Relaxed structures: monolayer BiOCl on Ti3C2Cl2

The learned potential PET-MAD placed the sheet on the contact. DFT then relaxed the sheet and the contact's outer planes.

The sheet on a slab of the contact (Bi14C24Cl38O14Ti36), relaxed in r2SCAN+rVV10:
126
Lattice="3.8515 7.7029 0 -11.5544 3.8515 0 0 0 30.5915" pbc="T T F"
Cl 0 0 7.055
Cl -2.889 0.963 7.055
Cl -5.777 1.926 7.055
Cl -8.666 2.889 7.055
Cl -0.642 3.21 7.055
Cl -3.531 4.172 7.055
Cl -6.419 5.135 7.055
Cl 1.605 5.456 7.055
Cl -9.308 6.098 7.055
Cl -1.284 6.419 7.055
Cl -4.172 7.382 7.055
Cl -7.061 8.345 7.055
Ti -1.177 1.391 8.76
Ti -4.065 2.354 8.76
Ti -6.954 3.317 8.76
Ti 1.07 3.638 8.76
Ti -9.843 4.279 8.76
Ti -1.819 4.6 8.76
Ti -4.707 5.563 8.76
Ti -7.596 6.526 8.76
Ti 0.428 6.847 8.76
Ti -2.461 7.81 8.76
Ti -5.349 8.773 8.76
Ti -8.238 9.736 8.76
C 0.535 1.819 9.787
C -2.354 2.782 9.787
C -5.242 3.744 9.787
C -8.131 4.707 9.787
C -0.107 5.028 9.787
C -2.996 5.991 9.787
C -5.884 6.954 9.787
C 2.14 7.275 9.787
C -8.773 7.917 9.787
C -0.749 8.238 9.787
C -3.637 9.201 9.787
C -6.526 10.164 9.787
Ti -0.642 3.201 11.057
Ti -3.53 4.164 11.057
Ti -6.419 5.127 11.058
Ti 1.605 5.448 11.058
Ti -9.308 6.09 11.058
Ti -1.284 6.411 11.058
Ti -4.172 7.374 11.057
Ti -7.061 8.336 11.058
Ti 0.963 8.657 11.058
Ti -1.926 9.62 11.058
Ti -4.814 10.583 11.057
Ti -7.703 11.546 11.057
C -1.179 1.371 12.328
C -4.068 2.334 12.328
C -6.957 3.298 12.328
C 1.067 3.619 12.328
C -9.846 4.261 12.328
C -1.821 4.582 12.328
C -4.71 5.543 12.328
C -7.599 6.507 12.328
C 0.425 6.829 12.328
C -2.464 7.792 12.328
C -5.352 8.754 12.328
C -8.24 9.716 12.328
Ti 0.546 1.808 13.355
Ti -2.342 2.771 13.354
Ti -5.231 3.733 13.355
Ti -8.12 4.697 13.355
Ti -0.096 5.018 13.356
Ti -2.985 5.98 13.355
Ti -5.872 6.943 13.354
Ti 2.151 7.263 13.354
Ti -8.762 7.906 13.355
Ti -0.738 8.227 13.355
Ti -3.627 9.19 13.356
Ti -6.515 10.153 13.354
Cl -2.854 0.969 15.054
Cl -5.751 1.938 15.058
Cl -8.639 2.908 15.054
Cl -0.613 3.228 15.055
Cl -11.524 3.859 15.056
Cl -3.498 4.176 15.054
Cl -6.386 5.144 15.057
Cl 1.635 5.467 15.059
Cl -9.283 6.113 15.056
Cl -1.259 6.437 15.054
Cl -4.143 7.395 15.057
Cl -7.027 8.349 15.053
Cl -4.101 1.689 18.219
Cl -0.242 1.677 18.212
Cl -7.944 5.527 18.221
Cl -4.102 5.542 18.212
Cl -0.235 5.517 18.218
Cl -7.957 9.399 18.215
Cl -4.087 9.369 18.214
Bi -9.874 3.607 19.593
Bi -6.022 3.606 19.592
Bi -2.17 3.606 19.593
Bi 1.68 3.607 19.592
Bi -6.02 7.457 19.593
Bi -2.172 7.459 19.592
Bi 1.683 7.457 19.592
O -2.17 1.682 20.857
O -7.947 3.605 20.858
O -4.097 3.607 20.857
O -0.244 3.605 20.857
O -9.874 5.53 20.857
O -6.021 5.534 20.857
O -2.171 5.531 20.857
O 1.681 5.532 20.857
O -7.948 7.459 20.858
O -4.096 7.458 20.857
O -0.244 7.457 20.858
O 3.606 7.459 20.857
O -6.022 9.384 20.857
O -2.171 9.382 20.857
Bi -4.096 1.68 22.123
Bi -0.245 1.681 22.124
Bi -7.948 5.533 22.123
Bi -4.096 5.531 22.124
Bi -0.245 5.534 22.123
Bi -7.947 9.382 22.123
Bi -4.096 9.385 22.124
Cl -9.873 3.606 23.51
Cl -6.022 3.606 23.509
Cl -2.171 3.606 23.51
Cl 1.682 3.606 23.51
Cl -6.023 7.458 23.51
Cl -2.169 7.457 23.51
Cl 1.68 7.458 23.51
